Relaxed structures from a DFT study of the etch step (*Si)SiF3 + HF(g) + H2O(g) → *SiH + H2O(g) + SiF4(g) (HF breaking the last Si-Si back bond, with H2O as the proton's relay; once the site has reacted with 2 HF) on Si0.5Ge0.5(100)-(2×1), with one H on each dimer atom

They can include metastable forms and reference structures, such as a clean host or a free molecule. Learned potentials proposed many of the starting structures, and made any amorphous part.

A slab (F3Ge28H25Si28), relaxed in r2SCAN+rVV10 with the first 32 atoms held:
84
Lattice="11.0667 0 0 0 11.0667 0 0 0 27.5" pbc="T T F"
H 3.598 0.842 6.015
H 9.121 0.841 6.005
H 4.704 1.916 6.021
H 10.257 1.954 6.036
H 0.807 3.582 6.037
H 6.372 3.599 6.017
H 1.93 4.685 6.029
H 7.483 4.721 6.046
H 9.133 6.326 6.044
H 3.584 6.371 6
H 4.724 7.489 6.036
H 10.237 7.505 6.044
H 0.831 9.102 6.049
H 6.342 9.119 6.042
H 1.928 10.234 6.017
H 7.467 10.225 6.018
Ge 2.767 0 6.959
Ge 8.3 0 6.959
Si 0 2.767 6.959
Ge 5.533 2.767 6.959
Ge 2.767 5.533 6.959
Si 8.3 5.533 6.959
Si 0 8.3 6.959
Si 5.533 8.3 6.959
Si 1.383 1.383 8.343
Ge 6.917 1.383 8.343
Si 4.15 4.15 8.343
Ge 9.683 4.15 8.343
Si 1.383 6.917 8.343
Si 6.917 6.917 8.343
Ge 4.15 9.683 8.343
Ge 9.683 9.683 8.343
Si 2.734 2.807 9.673
Si 0.022 5.522 9.723
Ge 5.533 5.537 9.723
Ge 2.762 8.276 9.739
Si 8.265 8.281 9.693
Si 5.547 11.052 9.692
Ge 11.064 0.048 9.757
Ge 8.337 2.747 9.79
Ge 4.125 1.369 10.98
Si 1.393 9.694 11.041
Si 1.382 4.147 11.114
Si 6.92 4.157 11.066
Ge 9.602 6.861 11.069
Ge 6.916 9.683 11.113
Si 9.723 1.408 11.228
Ge 4.18 6.931 11.229
Si 2.757 11.059 12.344
Ge 5.571 2.732 12.358
Ge 11.063 8.309 12.351
Si 8.185 5.483 12.493
Si 0.06 2.793 12.555
Ge 2.737 5.503 12.609
Si 5.547 8.382 12.603
Ge 8.34 11.038 12.594
Si 1.464 1.309 13.804
Si 4.069 9.796 13.831
Ge 6.852 1.384 13.925
Ge 4.178 3.979 13.861
Ge 9.662 4.205 13.89
Ge 1.304 6.998 13.928
Si 6.989 7.003 13.895
Si 9.827 9.647 13.869
H 5.263 4.693 14.686
Si 0.52 10.628 15.047
Si 5 0.445 15.121
Ge 3.257 2.152 15.148
Si 10.547 6.06 15.132
Ge 8.893 7.855 15.108
Ge 2.254 8.905 15.123
Ge 8.306 2.759 15.296
F 4.132 6.503 15.731
Si 5.704 6.735 15.823
H 9.236 1.827 16.084
H 7.513 3.595 16.302
H 0.155 11.031 16.436
H 5.347 0.029 16.508
H 10.876 5.691 16.539
F 5.778 8.175 16.499
H 8.496 8.221 16.542
H 2.827 2.547 16.567
H 2.627 8.607 16.578
F 6.25 5.723 16.909

A slab (F4Ge28H28OSi28), relaxed in r2SCAN+rVV10 with the first 32 atoms held:
89
Lattice="11.0667 0 0 0 11.0667 0 0 0 27.5" pbc="T T F"
H 3.598 0.842 6.015
H 9.121 0.841 6.005
H 4.704 1.916 6.021
H 10.257 1.954 6.036
H 0.807 3.582 6.037
H 6.372 3.599 6.017
H 1.93 4.685 6.029
H 7.483 4.721 6.046
H 9.133 6.326 6.044
H 3.584 6.371 6
H 4.724 7.489 6.036
H 10.237 7.505 6.044
H 0.831 9.102 6.049
H 6.342 9.119 6.042
H 1.928 10.234 6.017
H 7.467 10.225 6.018
Ge 2.767 0 6.959
Ge 8.3 0 6.959
Si 0 2.767 6.959
Ge 5.533 2.767 6.959
Ge 2.767 5.533 6.959
Si 8.3 5.533 6.959
Si 0 8.3 6.959
Si 5.533 8.3 6.959
Si 1.383 1.383 8.343
Ge 6.917 1.383 8.343
Si 4.15 4.15 8.343
Ge 9.683 4.15 8.343
Si 1.383 6.917 8.343
Si 6.917 6.917 8.343
Ge 4.15 9.683 8.343
Ge 9.683 9.683 8.343
Si 2.734 2.807 9.675
Si 0.023 5.522 9.725
Ge 5.53 5.538 9.722
Ge 2.761 8.276 9.736
Si 8.266 8.28 9.694
Si 5.546 11.053 9.693
Ge 11.064 0.046 9.757
Ge 8.338 2.746 9.788
Ge 4.124 1.369 10.984
Si 1.396 9.693 11.041
Si 1.382 4.145 11.119
Si 6.917 4.154 11.06
Ge 9.606 6.864 11.073
Ge 6.918 9.684 11.113
Si 9.724 1.408 11.226
Ge 4.174 6.932 11.226
Si 2.755 11.058 12.348
Ge 5.571 2.735 12.358
Ge 0.009 8.306 12.357
Si 8.183 5.477 12.483
Si 0.06 2.787 12.556
Ge 2.736 5.505 12.616
Si 5.537 8.387 12.594
Ge 8.345 11.038 12.594
Si 1.461 1.302 13.812
Si 4.063 9.793 13.835
Ge 6.853 1.382 13.922
Ge 4.186 3.986 13.866
Ge 9.663 4.208 13.881
Ge 1.308 6.997 13.95
Si 6.989 7.012 13.87
Si 9.844 9.657 13.867
H 5.265 4.705 14.694
Si 4.999 0.447 15.117
Ge 3.258 2.156 15.144
Si 10.539 6.055 15.138
Ge 8.895 7.865 15.078
Ge 2.262 8.898 15.149
Si 0.528 10.623 15.073
Ge 8.297 2.773 15.287
Si 5.8 6.814 15.864
F 4.27 6.406 15.973
H 9.212 1.859 16.113
H 7.484 3.623 16.269
F 5.783 8.3 16.438
H 5.346 0.042 16.507
H 10.841 5.64 16.534
H 8.434 8.258 16.484
H 0.156 11.042 16.453
H 2.834 2.547 16.566
H 2.663 8.595 16.593
F 6.558 5.969 16.993
F 10.9 8.167 17.647
H 8.322 6.426 18.044
H 10.223 7.601 18.009
O 9.065 6.626 18.629
H 8.665 6.966 19.435

A slab (F4Ge28H28OSi28), relaxed in r2SCAN+rVV10 with the first 32 atoms held:
89
Lattice="11.0667 0 0 0 11.0667 0 0 0 27.5" pbc="T T F"
H 3.598 0.842 6.015
H 9.121 0.841 6.005
H 4.704 1.916 6.021
H 10.257 1.954 6.036
H 0.807 3.582 6.037
H 6.372 3.599 6.017
H 1.93 4.685 6.029
H 7.483 4.721 6.046
H 9.133 6.326 6.044
H 3.584 6.371 6
H 4.724 7.489 6.036
H 10.237 7.505 6.044
H 0.831 9.102 6.049
H 6.342 9.119 6.042
H 1.928 10.234 6.017
H 7.467 10.225 6.018
Ge 2.767 0 6.959
Ge 8.3 0 6.959
Si 0 2.767 6.959
Ge 5.533 2.767 6.959
Ge 2.767 5.533 6.959
Si 8.3 5.533 6.959
Si 0 8.3 6.959
Si 5.533 8.3 6.959
Si 1.383 1.383 8.343
Ge 6.917 1.383 8.343
Si 4.15 4.15 8.343
Ge 9.683 4.15 8.343
Si 1.383 6.917 8.343
Si 6.917 6.917 8.343
Ge 4.15 9.683 8.343
Ge 9.683 9.683 8.343
Si 2.733 2.807 9.673
Si 0.023 5.522 9.724
Ge 5.535 5.537 9.723
Ge 2.761 8.277 9.738
Si 8.266 8.277 9.694
Si 5.546 11.051 9.691
Ge 11.062 0.051 9.757
Ge 8.338 2.747 9.79
Ge 4.123 1.368 10.977
Si 1.393 9.697 11.038
Si 1.381 4.145 11.117
Si 6.922 4.158 11.068
Ge 9.602 6.857 11.074
Ge 6.918 9.682 11.11
Si 9.724 1.411 11.231
Ge 4.18 6.93 11.226
Ge 11.062 8.315 12.346
Si 2.755 11.061 12.344
Ge 5.567 2.734 12.352
Si 8.193 5.47 12.505
Si 0.059 2.795 12.563
Ge 2.736 5.504 12.607
Si 5.545 8.385 12.598
Ge 8.335 11.04 12.591
Si 1.465 1.309 13.807
Si 4.068 9.797 13.83
Ge 6.849 1.391 13.915
Ge 4.176 3.978 13.86
Ge 9.668 4.199 13.922
Ge 1.302 7.002 13.917
Si 6.997 7.011 13.885
Si 9.829 9.654 13.866
H 5.268 4.697 14.677
Si 5.002 0.448 15.114
Si 10.56 6.067 15.143
Ge 8.901 7.858 15.105
Ge 2.252 8.903 15.118
Si 0.522 10.629 15.052
Ge 3.256 2.153 15.152
Ge 8.349 2.693 15.306
F 4.151 6.472 15.783
Si 5.717 6.736 15.81
H 9.272 1.683 15.987
H 7.572 3.461 16.376
H 0.161 11.028 16.442
H 5.354 0.029 16.5
H 10.917 5.747 16.549
F 5.792 8.156 16.525
H 8.495 8.226 16.538
H 2.826 2.548 16.57
H 2.629 8.598 16.571
F 6.304 5.72 16.902
F 10.23 3.537 17.722
H 9.629 4.208 18.041
H 7.832 5.432 17.994
O 8.615 5.33 18.551
H 8.282 5.153 19.435

A slab (F4Ge28H28OSi28), relaxed in r2SCAN+rVV10 with the first 32 atoms held:
89
Lattice="11.0667 0 0 0 11.0667 0 0 0 27.5" pbc="T T F"
H 3.598 0.842 6.015
H 9.121 0.841 6.005
H 4.704 1.916 6.021
H 10.257 1.954 6.036
H 0.807 3.582 6.037
H 6.372 3.599 6.017
H 1.93 4.685 6.029
H 7.483 4.721 6.046
H 9.133 6.326 6.044
H 3.584 6.371 6
H 4.724 7.489 6.036
H 10.237 7.505 6.044
H 0.831 9.102 6.049
H 6.342 9.119 6.042
H 1.928 10.234 6.017
H 7.467 10.225 6.018
Ge 2.767 0 6.959
Ge 8.3 0 6.959
Si 0 2.767 6.959
Ge 5.533 2.767 6.959
Ge 2.767 5.533 6.959
Si 8.3 5.533 6.959
Si 0 8.3 6.959
Si 5.533 8.3 6.959
Si 1.383 1.383 8.343
Ge 6.917 1.383 8.343
Si 4.15 4.15 8.343
Ge 9.683 4.15 8.343
Si 1.383 6.917 8.343
Si 6.917 6.917 8.343
Ge 4.15 9.683 8.343
Ge 9.683 9.683 8.343
Si 2.732 2.807 9.672
Si 0.02 5.523 9.721
Ge 5.537 5.536 9.724
Ge 2.764 8.275 9.741
Si 8.263 8.28 9.692
Si 5.547 11.049 9.693
Ge 11.064 0.051 9.755
Ge 8.338 2.747 9.792
Ge 4.125 1.369 10.976
Si 1.392 9.697 11.037
Si 1.376 4.146 11.111
Si 6.926 4.16 11.072
Ge 9.6 6.862 11.067
Ge 6.914 9.676 11.118
Si 9.723 1.407 11.231
Ge 4.187 6.93 11.23
Ge 11.056 8.319 12.34
Si 2.759 11.059 12.342
Ge 5.571 2.732 12.352
Si 8.196 5.482 12.503
Si 0.057 2.795 12.559
Ge 2.729 5.509 12.595
Si 5.554 8.372 12.619
Ge 8.342 11.03 12.591
Si 1.462 1.309 13.8
Ge 4.166 3.98 13.844
Si 4.065 9.794 13.832
Ge 6.855 1.378 13.913
Ge 9.677 4.215 13.91
Ge 1.294 7.005 13.903
Si 7.013 6.997 13.923
Si 9.819 9.637 13.873
H 5.248 4.709 14.663
Si 0.51 10.633 15.04
Si 5.002 0.446 15.112
Ge 3.257 2.153 15.142
Ge 8.913 7.847 15.146
Ge 2.238 8.908 15.111
Si 10.58 6.062 15.156
Ge 8.264 2.794 15.286
F 4.066 6.586 15.571
Si 5.639 6.703 15.789
H 9.127 1.908 16.197
H 7.381 3.657 16.186
H 0.148 11.041 16.429
H 5.351 0.035 16.502
H 11.017 5.7 16.526
H 2.834 2.55 16.563
F 5.765 8.094 16.551
H 8.507 8.24 16.567
H 2.602 8.609 16.569
F 5.964 5.612 16.903
F 8.835 5.463 17.704
H 8.208 4.973 18.235
H 6.312 4.379 18.483
H 7.196 3.215 18.95
O 7.081 4.167 19.025

A slab (F4Ge28H28OSi28), relaxed in r2SCAN+rVV10 with the first 32 atoms held:
89
Lattice="11.0667 0 0 0 11.0667 0 0 0 27.5" pbc="T T F"
H 3.598 0.842 6.015
H 9.121 0.841 6.005
H 4.704 1.916 6.021
H 10.257 1.954 6.036
H 0.807 3.582 6.037
H 6.372 3.599 6.017
H 1.93 4.685 6.029
H 7.483 4.721 6.046
H 9.133 6.326 6.044
H 3.584 6.371 6
H 4.724 7.489 6.036
H 10.237 7.505 6.044
H 0.831 9.102 6.049
H 6.342 9.119 6.042
H 1.928 10.234 6.017
H 7.467 10.225 6.018
Ge 2.767 0 6.959
Ge 8.3 0 6.959
Si 0 2.767 6.959
Ge 5.533 2.767 6.959
Ge 2.767 5.533 6.959
Si 8.3 5.533 6.959
Si 0 8.3 6.959
Si 5.533 8.3 6.959
Si 1.383 1.383 8.343
Ge 6.917 1.383 8.343
Si 4.15 4.15 8.343
Ge 9.683 4.15 8.343
Si 1.383 6.917 8.343
Si 6.917 6.917 8.343
Ge 4.15 9.683 8.343
Ge 9.683 9.683 8.343
Si 2.737 2.807 9.672
Si 0.024 5.522 9.722
Ge 5.534 5.534 9.724
Ge 2.762 8.273 9.739
Si 8.264 8.284 9.693
Si 5.545 11.055 9.693
Ge 11.062 0.047 9.756
Ge 8.336 2.747 9.79
Ge 4.127 1.374 10.984
Si 1.393 9.693 11.036
Si 1.388 4.148 11.112
Si 6.915 4.15 11.071
Ge 9.602 6.864 11.066
Ge 6.917 9.689 11.115
Si 9.721 1.407 11.227
Ge 4.18 6.927 11.229
Ge 11.065 8.309 12.348
Si 2.755 11.059 12.338
Ge 5.568 2.733 12.377
Si 0.07 2.786 12.543
Si 8.191 5.477 12.485
Ge 2.744 5.496 12.616
Si 5.544 8.385 12.596
Ge 8.336 11.045 12.603
Si 1.471 1.311 13.799
Si 4.073 9.807 13.823
Ge 6.841 1.377 13.95
Ge 4.174 3.973 13.89
Ge 9.679 4.199 13.87
Ge 1.312 7.001 13.926
Si 6.994 7.005 13.882
Si 9.83 9.649 13.865
H 5.25 4.701 14.717
Si 0.521 10.633 15.04
Si 4.99 0.437 15.149
Si 10.552 6.056 15.118
Ge 8.899 7.852 15.099
Ge 2.258 8.913 15.115
Ge 3.249 2.142 15.172
Ge 8.265 2.823 15.28
F 4.153 6.501 15.803
Si 5.712 6.806 15.816
H 7.442 3.786 16.133
H 9.129 1.982 16.231
F 5.759 8.273 16.43
H 0.154 11.036 16.429
H 10.868 5.683 16.529
H 8.496 8.209 16.536
H 5.323 11.02 16.511
H 2.776 2.533 16.574
H 2.629 8.616 16.572
F 6.313 5.885 16.977
F 5.514 2.417 17.454
H 6.028 2.971 18.048
H 6.839 4.773 18.45
H 7.812 3.681 18.911
O 6.886 3.94 18.938

A slab (Ge28H26Si27), relaxed in r2SCAN+rVV10 with the first 32 atoms held:
81
Lattice="11.0667 0 0 0 11.0667 0 0 0 27.5" pbc="T T F"
H 3.598 0.842 6.015
H 9.121 0.841 6.006
H 4.704 1.916 6.021
H 10.257 1.954 6.036
H 0.807 3.582 6.037
H 6.372 3.599 6.017
H 1.93 4.685 6.029
H 7.483 4.721 6.046
H 9.133 6.326 6.044
H 3.584 6.371 6
H 4.724 7.488 6.036
H 10.237 7.505 6.044
H 0.831 9.102 6.049
H 6.342 9.119 6.042
H 1.928 10.234 6.017
H 7.467 10.225 6.018
Ge 2.767 0 6.959
Ge 8.3 0 6.959
Si 0 2.767 6.959
Ge 5.533 2.767 6.959
Ge 2.767 5.533 6.959
Si 8.3 5.533 6.959
Si 0 8.3 6.959
Si 5.533 8.3 6.959
Si 1.383 1.383 8.343
Ge 6.917 1.383 8.343
Si 4.15 4.15 8.343
Ge 9.683 4.15 8.343
Si 1.383 6.917 8.343
Si 6.917 6.917 8.343
Ge 4.15 9.683 8.343
Ge 9.683 9.683 8.343
Si 2.74 2.801 9.677
Si 0.037 5.516 9.7
Ge 5.532 5.535 9.722
Ge 2.759 8.271 9.74
Si 8.264 8.289 9.688
Si 5.543 11.065 9.714
Ge 11.062 0.048 9.757
Ge 8.329 2.742 9.791
Ge 4.148 1.415 11.027
Ge 9.649 6.879 11.017
Si 1.401 9.701 11.039
Si 1.364 4.126 11.101
Si 6.932 4.171 11.067
Ge 6.906 9.67 11.129
Si 9.712 1.398 11.229
Ge 4.165 6.913 11.229
Ge 11.057 8.327 12.348
Si 2.771 11.057 12.342
Ge 5.573 2.819 12.441
Si 8.254 5.517 12.411
Si 0.052 2.77 12.556
Ge 2.698 5.48 12.589
Si 5.546 8.338 12.609
Ge 8.329 11.036 12.609
Si 1.437 1.259 13.8
Si 7.032 6.947 13.828
Si 4.079 9.776 13.82
Ge 6.848 1.397 13.946
Ge 4.093 4.016 13.947
Ge 9.664 4.216 13.86
Ge 1.284 6.986 13.908
Si 9.794 9.616 13.891
H 6.239 6.125 14.78
H 4.88 4.861 14.952
Si 4.984 0.44 15.113
Ge 3.205 2.114 15.146
Si 10.534 6.057 15.132
Ge 8.841 7.818 15.118
Ge 2.268 8.869 15.105
Si 0.508 10.58 15.056
Ge 8.252 2.848 15.291
H 9.135 2.012 16.226
H 7.39 3.766 16.168
H 0.168 10.995 16.448
H 5.325 0.014 16.501
H 10.885 5.672 16.531
H 8.406 8.193 16.542
H 2.668 8.528 16.549
H 2.779 2.47 16.577

A slab (Ge28H26Si27), relaxed in r2SCAN+rVV10 with the first 32 atoms held:
81
Lattice="11.0667 0 0 0 11.0667 0 0 0 27.5" pbc="T T F"
H 3.598 0.842 6.015
H 9.121 0.841 6.005
H 4.704 1.916 6.021
H 10.257 1.954 6.036
H 0.807 3.582 6.037
H 6.372 3.599 6.017
H 1.93 4.685 6.029
H 7.483 4.721 6.046
H 9.133 6.326 6.044
H 3.584 6.371 6
H 4.724 7.489 6.036
H 10.237 7.505 6.044
H 0.831 9.102 6.049
H 6.342 9.119 6.042
H 1.928 10.234 6.017
H 7.467 10.225 6.018
Ge 2.767 0 6.959
Ge 8.3 0 6.959
Si 0 2.767 6.959
Ge 5.533 2.767 6.959
Ge 2.767 5.533 6.959
Si 8.3 5.533 6.959
Si 0 8.3 6.959
Si 5.533 8.3 6.959
Si 1.383 1.383 8.343
Ge 6.917 1.383 8.343
Si 4.15 4.15 8.343
Ge 9.683 4.15 8.343
Si 1.383 6.917 8.343
Si 6.917 6.917 8.343
Ge 4.15 9.683 8.343
Ge 9.683 9.683 8.343
Si 2.741 2.801 9.677
Si 0.038 5.516 9.7
Ge 5.532 5.535 9.722
Ge 2.759 8.271 9.739
Si 8.264 8.288 9.688
Si 5.543 11.065 9.714
Ge 11.062 0.048 9.757
Ge 8.329 2.742 9.791
Ge 4.149 1.416 11.028
Ge 9.65 6.879 11.016
Si 1.401 9.702 11.039
Si 1.364 4.125 11.1
Si 6.932 4.172 11.067
Ge 6.906 9.67 11.129
Si 9.711 1.398 11.229
Ge 4.165 6.913 11.229
Ge 11.057 8.328 12.348
Si 2.771 11.057 12.343
Ge 5.574 2.821 12.442
Si 8.255 5.518 12.41
Si 0.052 2.77 12.556
Ge 2.697 5.48 12.59
Si 5.546 8.338 12.609
Ge 8.328 11.036 12.608
Si 1.436 1.259 13.8
Si 7.032 6.946 13.828
Si 4.079 9.776 13.82
Ge 6.848 1.397 13.946
Ge 4.092 4.016 13.948
Ge 9.664 4.217 13.86
Ge 1.283 6.986 13.908
Si 9.793 9.616 13.892
H 6.24 6.119 14.776
H 4.877 4.861 14.955
Si 4.984 0.441 15.113
Ge 3.204 2.114 15.147
Si 10.534 6.057 15.133
Ge 8.84 7.817 15.119
Ge 2.267 8.869 15.105
Si 0.507 10.579 15.056
Ge 8.265 2.835 15.291
H 9.166 1.981 16.194
H 7.42 3.736 16.202
H 0.168 10.994 16.449
H 5.325 0.015 16.502
H 10.885 5.671 16.531
H 8.406 8.193 16.542
H 2.667 8.528 16.549
H 2.778 2.469 16.578
